Relaxed point defects in Ti2Si (I4/mcm)

Each is one defect in a periodic cell, named by the atoms that it adds and removes. Nearby atoms may have rearranged, and its site needn't be the most stable one. Unless it was free, the lattice is the bulk crystal's, which may come from another functional.

Mg in place of one Ti atom (MgSi16Ti31, net moment 0.6 μB), relaxed in r2SCAN:
48
Lattice="0 0 9.8385 6.134 -6.134 -4.9193 6.134 6.134 4.9193" pbc="T T T"
Ti 7.085 -4.02 -2.432
Si 3.072 -3.063 -1.227
Ti 5.198 -4.006 0.002
Ti 7.084 -2.119 0.002
Ti 4.025 -0.94 0.002
Ti 10.154 -0.94 0.002
Si 3.072 -3.063 1.231
Si 0.012 0.004 1.23
Si 6.136 0.013 1.229
Ti 7.085 -4.02 2.436
Ti 5.183 -2.118 2.436
Ti 8.273 -0.93 2.431
Ti 2.119 -0.95 2.462
Ti 4.009 0.94 2.462
Ti 10.15 0.947 2.458
Ti 7.085 2.133 2.457
Si 3.073 -3.057 3.693
Si 0.006 0.003 3.692
Si 6.131 0.033 3.665
Si 3.082 3.067 3.694
Ti 5.117 -4.086 4.921
Mg 7.077 -2.127 4.921
Ti 4.009 -0.929 4.921
Ti 10.166 -0.943 4.921
Ti 2.129 0.956 4.921
Ti 8.26 0.963 4.921
Ti 5.201 2.112 4.921
Ti 7.081 4.008 4.921
Si 3.073 -3.057 6.149
Si 3.082 3.067 6.148
Si 0.006 0.003 6.151
Si 6.131 0.033 6.177
Ti 5.183 -2.118 7.406
Ti 2.119 -0.95 7.381
Ti 8.273 -0.93 7.412
Ti 4.009 0.94 7.381
Ti 10.15 0.947 7.385
Ti 7.085 2.133 7.385
Ti 5.202 4.016 7.376
Si 0.012 0.004 8.613
Si 6.136 0.013 8.614
Si 3.103 3.061 8.585
Ti 2.14 0.94 9.84
Ti 8.264 0.951 9.84
Ti 5.182 2.132 9.84
Ti 7.077 4.012 9.84
Si 3.103 3.061 11.096
Ti 5.202 4.016 12.305

Mg in place of one Si atom (MgSi15Ti32), relaxed in r2SCAN:
48
Lattice="0 0 9.8385 6.134 -6.134 -4.9193 6.134 6.134 4.9193" pbc="T T T"
Ti 7.091 -3.95 -2.388
Si 3.077 -3.057 -1.23
Ti 10.083 -0.957 -0.072
Ti 5.189 -4.004 -0.003
Ti 7.084 -2.122 -0.003
Ti 4.007 -0.94 -0.003
Si 3.063 -3.063 1.23
Mg 0 0 1.23
Si 6.134 0 1.23
Ti 7.079 -4.004 2.463
Ti 5.184 -2.122 2.463
Ti 2.184 -0.957 2.531
Ti 8.261 -0.94 2.463
Ti 4.007 0.94 2.463
Ti 10.083 0.957 2.531
Ti 7.084 2.122 2.463
Si 9.191 -3.057 3.689
Si 0 0 3.721
Si 6.134 0 3.689
Si 3.077 3.057 3.689
Ti 5.177 -3.95 4.847
Ti 7.091 3.95 4.847
Ti 7.074 -2.127 4.916
Ti 4.012 -0.95 4.916
Ti 10.138 -0.945 4.916
Ti 2.13 0.945 4.916
Ti 8.256 0.95 4.916
Ti 5.194 2.127 4.916
Si 3.071 -3.071 6.149
Si 0 0 6.149
Si 6.134 0 6.149
Si 3.071 3.071 6.149
Ti 5.194 -2.127 7.382
Ti 2.13 -0.945 7.382
Ti 8.256 -0.95 7.382
Ti 4.012 0.95 7.382
Ti 10.138 0.945 7.382
Ti 7.074 2.127 7.382
Ti 5.177 3.95 7.451
Si 0 0 8.578
Si 6.134 0 8.609
Si 9.191 3.057 8.609
Ti 8.261 0.94 9.836
Ti 2.184 0.957 9.767
Ti 5.184 2.122 9.836
Ti 7.079 4.004 9.835
Si 3.063 3.063 11.068
Ti 5.189 4.004 12.301
